Relaxed surfaces of TiZr2O6 (Fddd)

Miller indices refer to the conventional cell with roughly a = 5.6 Å, b = 16.8 Å, c = 10.2 Å. A slab's termination, or an adsorbate's site, needn't be the most stable one. Unless it was free, the lattice is the bulk crystal's, which may come from another functional.

A (131) slab (36 O, 6 Ti and 12 Zr atoms), relaxed in r2SCAN:
54
Lattice="5.8707 0 0 -1.9258 11.1255 0 0 0 24.9058" pbc="T T F"
O 4.804 0.406 7.623
O -0.12 4.232 7.635
O 1.385 7.87 7.622
O 1.511 1.528 8.29
O 2.917 5.233 8.26
Zr 1.628 3.609 8.417
O 4.179 9.046 8.394
Zr 3.027 7.302 8.518
Ti -1.558 11.018 8.552
O 3.635 2.953 9.021
O 0.362 10.361 9.033
Zr 3.44 0.907 9.072
Ti 4.699 4.607 9.06
O -0.903 6.536 9.073
Zr 0.196 8.31 9.14
O 0.629 3.987 10.017
O 5.289 0.24 10.058
O 2.051 7.642 10.166
O 4.358 4.716 11.148
O 3.003 1.063 11.197
O -0.051 8.395 11.249
Zr 4.81 0.394 12.107
Zr 0.271 4.116 12.085
Ti 1.611 7.796 12.143
O 0.109 2.07 12.218
O 1.348 5.88 12.237
O 2.632 9.478 12.22
O 2.198 3.357 12.668
O 3.437 7.168 12.687
O -1.011 10.884 12.686
Ti 1.935 1.441 12.763
Zr 3.276 5.122 12.821
Zr -1.263 8.843 12.799
O 3.597 0.842 13.657
O 0.543 8.175 13.709
O 5.059 4.521 13.758
O 1.495 1.596 14.74
O 4.128 8.997 14.848
O 2.917 5.251 14.889
Zr 3.35 0.927 15.766
O 4.449 2.701 15.833
Ti 4.717 4.63 15.846
Zr 0.106 8.33 15.834
O -0.089 6.285 15.885
O 1.259 10.002 15.873
Zr 0.519 1.936 16.388
Ti 3.178 9.345 16.354
O 5.238 0.192 16.512
Zr 1.918 5.628 16.489
O 0.629 4.005 16.646
O 2.035 7.71 16.616
O 2.161 1.367 17.283
O 3.666 5.006 17.27
O -1.258 8.831 17.283

A (130) slab (72 O, 12 Ti and 24 Zr atoms), relaxed in r2SCAN:
108
Lattice="10.3431 0 0 0 11.8042 0 0 0 24.9486" pbc="T T F"
O 9.881 1.986 7.286
O 8.219 7.888 7.286
O 8.249 0.079 7.428
O 8.117 3.899 7.383
O 9.851 5.982 7.428
O 9.984 9.801 7.383
O 6.004 1.934 7.473
O 1.753 7.836 7.473
Zr 0.129 0.03 7.636
O 1.905 3.954 7.557
Zr 7.628 5.932 7.636
O 5.853 9.856 7.557
O 2.131 0.041 7.67
Ti 7.756 1.963 7.727
Zr 10.304 3.967 7.712
O 5.627 5.943 7.67
Ti 0.002 7.865 7.727
Zr 7.797 9.869 7.712
Ti 2.641 0.023 9.411
Zr 5.204 1.996 9.375
Zr 2.551 3.934 9.425
O 4.709 3.989 9.442
Ti 5.116 5.925 9.411
Zr 2.553 7.898 9.375
Zr 5.206 9.836 9.425
O 3.048 9.891 9.442
O 4.631 0.021 9.458
O 0.406 0.054 9.532
O 3.068 1.937 9.477
O 7.434 1.991 9.519
O 3.127 5.923 9.458
O 7.351 5.956 9.532
O 4.69 7.839 9.477
O 0.323 7.893 9.519
O 0.265 3.931 9.638
O 7.492 9.833 9.638
O 2.103 -0.001 11.391
O 1.94 3.961 11.439
O 5.655 5.901 11.391
O 5.817 9.863 11.439
O 5.621 1.997 11.461
O 2.136 7.899 11.461
Zr -0.001 0.033 11.57
Zr 7.745 1.982 11.594
O 9.883 2.049 11.608
O 8.299 3.956 11.589
Ti 10.3 3.953 11.606
Zr 7.758 5.935 11.57
O 9.91 5.869 11.574
Zr 0.013 7.884 11.594
O 8.217 7.951 11.608
Ti 7.801 9.855 11.606
O 9.802 9.858 11.589
O 8.191 11.771 11.574
Ti 5.128 1.998 13.342
O 4.712 3.902 13.341
Ti 2.629 7.9 13.342
O 3.046 9.805 13.341
Zr 2.587 0.016 13.379
O 4.738 0.082 13.375
O 3.127 1.995 13.36
Zr 2.573 3.97 13.355
Zr 5.171 5.918 13.379
O 3.019 5.985 13.375
O 4.63 7.897 13.36
Zr 5.184 9.872 13.355
O 7.112 1.99 13.51
O 0.449 3.954 13.487
O 0.646 7.893 13.51
O 7.308 9.856 13.487
O 0.483 0.05 13.557
O 7.274 5.952 13.557
O 5.437 2.02 15.311
O 2.321 7.922 15.311
O 2.263 3.961 15.429
O 5.578 5.897 15.417
O 5.495 9.863 15.429
O 2.179 11.799 15.417
O 8.298 0.028 15.491
Ti 10.288 0.026 15.537
Zr 7.723 2.017 15.523
O 9.881 1.962 15.506
O 8.239 4.014 15.472
Ti 7.813 5.928 15.537
O 9.802 5.931 15.491
Zr 0.035 7.919 15.523
O 8.22 7.864 15.506
O 9.861 9.916 15.472
Zr 0.032 3.955 15.573
Zr 7.725 9.857 15.573
Zr 5.132 1.984 17.237
Ti 2.584 3.988 17.222
Zr 2.625 7.886 17.237
Ti 5.173 9.89 17.222
O 0.455 0.008 17.278
Zr 2.457 0.019 17.313
Zr 5.301 5.921 17.313
O 7.302 5.91 17.278
O 7.076 1.998 17.391
O 0.681 7.9 17.391
O 0.832 4.017 17.476
O 3.078 5.872 17.52
O 6.925 9.919 17.476
O 4.68 11.774 17.52
O 2.945 2.052 17.566
O 4.812 7.954 17.566
O 4.71 3.965 17.662
O 3.047 9.867 17.662
